Relaxed structures: P63/mmc PtSb(10-10) on Pa-3 CuS2(100)

4 cells of PtSb(10-10) on 3 of CuS2(100), with [0001] along [010]; the film is strained by +4.3% and +3.9% in the plane and −4.3% along its normal. The learned potential PET-MAD placed the film on the substrate, for up to three pairs of terminations. DFT then relaxed up to 6 Å on each side of the interface, with the rest of the substrate held and the rest of the film rigid, and the same atoms of each slab alone.

The interface (24 Cu, 32 Pt, 48 S and 32 Sb atoms), relaxed in r2SCAN+rVV10:
136
Lattice="5.7607 0 0 0 17.2821 0 0 0 38.4" pbc="T T F"
S 5.145 0.732 7.305
S 3.494 3.613 7.307
S 5.145 6.493 7.305
S 3.494 9.374 7.307
S 5.145 12.254 7.305
S 3.494 15.134 7.307
Cu 2.983 0.067 8.1
Cu 5.649 2.946 8.099
Cu 2.983 5.828 8.1
Cu 5.649 8.707 8.099
Cu 2.983 11.588 8.1
Cu 5.649 14.468 8.099
S 2.281 2.369 8.372
S 0.596 5.249 8.373
S 2.281 8.13 8.372
S 0.596 11.009 8.373
S 2.281 13.89 8.372
S 0.596 16.77 8.373
S 5.156 2.273 10.28
S 3.484 5.155 10.281
S 5.156 8.034 10.28
S 3.484 10.916 10.281
S 5.156 13.795 10.28
S 3.484 16.676 10.281
Cu 2.853 2.876 10.781
Cu 0.025 5.757 10.781
Cu 2.853 8.636 10.781
Cu 0.025 11.518 10.781
Cu 2.853 14.397 10.781
Cu 0.025 17.279 10.781
S 2.293 0.591 11.405
S 0.588 3.469 11.404
S 2.293 6.351 11.405
S 0.588 9.23 11.404
S 2.293 12.112 11.405
S 0.588 14.991 11.404
S 5.181 0.579 13.104
S 3.475 3.481 13.082
S 5.184 6.383 13.105
S 3.461 9.221 13.103
S 5.167 12.122 13.082
S 3.458 15.025 13.106
Cu 2.888 0.024 13.711
Cu 0.012 2.896 13.671
Cu 2.903 5.774 13.706
Cu 5.754 8.664 13.71
Cu 2.869 11.537 13.671
Cu 5.739 14.415 13.706
S 2.313 2.294 14.248
S 0.604 5.186 14.236
S 0.568 10.934 14.249
S 2.277 13.829 14.236
S 2.274 8.04 14.257
S 0.607 16.681 14.259
S 5.252 2.308 15.931
S 3.387 10.949 15.931
S 3.486 5.203 16.051
S 5.154 13.844 16.052
S 5.177 8.083 16.203
S 3.462 16.724 16.204
Cu 0.061 0.037 16.418
Cu 2.948 2.893 16.432
Cu 0.034 5.768 16.443
Cu 2.816 8.68 16.415
Cu 5.693 11.534 16.433
Cu 2.845 14.408 16.444
S 0.63 3.555 17.126
S 2.248 12.195 17.126
S 2.243 6.356 17.203
S 0.637 14.995 17.206
S 2.227 0.744 17.297
S 0.651 9.384 17.297
Sb 4.278 3.254 18.9
Sb 4.36 11.894 18.9
Sb 4.24 7.48 18.965
Sb 4.397 16.123 18.966
Pt 2.801 0.924 19.819
Pt 0.074 9.565 19.82
Pt 5.649 1.087 19.985
Pt 2.809 5.35 20.018
Pt 5.68 5.398 20.043
Pt 2.988 9.726 19.984
Pt 0.068 13.992 20.017
Pt 2.958 14.039 20.043
Sb 1.369 3.182 20.878
Sb 1.485 7.543 20.925
Sb 1.508 11.822 20.877
Sb 1.391 16.184 20.925
Sb 4.138 1.055 22.192
Sb 4.498 9.696 22.192
Sb 4.251 5.369 22.28
Sb 4.386 14.01 22.28
Pt 2.793 3.217 23.304
Pt 5.699 3.185 23.253
Pt 0.039 7.488 23.304
Pt 2.907 7.615 23.276
Pt 2.936 11.827 23.254
Pt 0.082 11.858 23.303
Pt 2.835 16.129 23.305
Pt 5.728 16.258 23.275
Sb 1.437 1.052 24.353
Sb 1.437 5.373 24.353
Sb 1.437 9.693 24.353
Sb 1.437 14.014 24.353
Sb 4.318 3.213 25.605
Sb 4.318 7.534 25.605
Sb 4.318 11.854 25.605
Sb 4.318 16.175 25.605
Pt 2.885 1.052 26.686
Pt 5.746 1.052 26.686
Pt 2.885 5.372 26.686
Pt 5.746 5.372 26.686
Pt 2.885 9.693 26.686
Pt 5.746 9.693 26.686
Pt 2.885 14.013 26.686
Pt 5.746 14.013 26.686
Sb 1.436 3.21 27.73
Sb 1.436 7.531 27.73
Sb 1.436 11.851 27.73
Sb 1.436 16.172 27.73
Sb 4.32 1.046 29.107
Sb 4.32 5.367 29.107
Sb 4.32 9.687 29.107
Sb 4.32 14.008 29.107
Pt 0.016 3.201 29.999
Pt 2.858 3.206 29.995
Pt 0.016 7.521 29.999
Pt 2.858 7.527 29.995
Pt 0.016 11.842 29.999
Pt 2.858 11.847 29.995
Pt 0.016 16.162 29.999
Pt 2.858 16.168 29.995
Sb 1.441 1.048 31.104
Sb 1.441 5.369 31.104
Sb 1.441 9.689 31.104
Sb 1.441 14.009 31.104

The strained slab of P63/mmc PtSb(10-10) alone (32 Pt and 32 Sb atoms), relaxed in r2SCAN+rVV10:
64
Lattice="5.7607 0 0 0 17.2821 0 0 0 25.6" pbc="T T F"
Sb 4.317 3.223 6.74
Sb 4.317 7.544 6.74
Sb 4.317 11.864 6.74
Sb 4.317 16.185 6.741
Pt 2.894 1.062 7.819
Pt 5.74 1.063 7.819
Pt 2.893 5.382 7.82
Pt 5.739 5.383 7.819
Pt 2.893 9.702 7.82
Pt 5.739 9.704 7.819
Pt 2.894 14.022 7.82
Pt 5.74 14.024 7.82
Sb 1.436 3.223 8.683
Sb 1.436 7.543 8.683
Sb 1.436 11.864 8.683
Sb 1.437 16.184 8.682
Sb 4.316 1.066 10.103
Sb 4.316 5.386 10.103
Sb 4.316 9.707 10.103
Sb 4.316 14.027 10.103
Pt 0.014 3.226 11.114
Pt 2.856 3.227 11.115
Pt 0.014 7.546 11.114
Pt 2.856 7.548 11.115
Pt 0.014 11.867 11.114
Pt 2.856 11.868 11.115
Pt 0.014 16.187 11.114
Pt 2.856 16.189 11.115
Sb 1.435 1.067 12.176
Sb 1.435 5.387 12.176
Sb 1.435 9.708 12.176
Sb 1.435 14.028 12.176
Sb 4.316 3.228 13.428
Sb 4.316 7.548 13.428
Sb 4.316 11.869 13.428
Sb 4.316 16.189 13.428
Pt 2.883 1.066 14.51
Pt 5.744 1.066 14.51
Pt 2.883 5.387 14.51
Pt 5.744 5.387 14.51
Pt 2.883 9.707 14.51
Pt 5.744 9.707 14.51
Pt 2.883 14.028 14.51
Pt 5.744 14.028 14.51
Sb 1.433 3.225 15.553
Sb 1.433 7.546 15.553
Sb 1.433 11.866 15.553
Sb 1.433 16.187 15.553
Sb 4.318 1.061 16.93
Sb 4.318 5.381 16.93
Sb 4.318 9.702 16.93
Sb 4.318 14.022 16.93
Pt 0.014 3.215 17.822
Pt 2.856 3.221 17.819
Pt 0.014 7.536 17.822
Pt 2.856 7.542 17.819
Pt 0.014 11.856 17.822
Pt 2.856 11.862 17.819
Pt 0.014 16.177 17.822
Pt 2.856 16.183 17.819
Sb 1.439 1.063 18.927
Sb 1.439 5.383 18.927
Sb 1.439 9.704 18.927
Sb 1.439 14.024 18.927
